Relaxed crystal structures

Ba6Ga3O (Cmc21), relaxed in r2SCAN:
{"group": "Cmc2_1", "cell": {"a": 11.758, "b": 17.512, "c": 7.839}, "sites": [["Ba", "4a", 0, 0.0828, 0], ["Ba", "4a", 0, 0.2742, 0.2761], ["Ba", "8b", 0.159, 0.2715, 0.7902], ["Ba", "8b", 0.1927, 0.4911, 0.2827], ["Ga", "4a", 0, 0.412, 0.5703], ["Ga", "8b", 0.1051, 0.1133, 0.5016], ["O", "4a", 0, 0.2291, 0.9757]]}

TbCdGa (P-62m), relaxed in r2SCAN:
{"group": "P-62m", "cell": {"a": 7.226, "c": 4.385}, "sites": [["Tb", "3f", 0.4232, 0, 0], ["Cd", "3g", 0.7515, 0, 0.5], ["Ga", "1a", 0, 0, 0], ["Ga", "2d", "1/3", "2/3", 0.5]]}

Mn2Co4GaGe (P4/mmm), relaxed in r2SCAN:
{"group": "P4/mmm", "cell": {"a": 4.015, "c": 5.678}, "sites": [["Ga", "1a", 0, 0, 0], ["Ge", "1d", 0.5, 0.5, 0.5], ["Mn", "1c", 0.5, 0.5, 0], ["Mn", "1b", 0, 0, 0.5], ["Co", "4i", 0, 0.5, 0.2535]]}
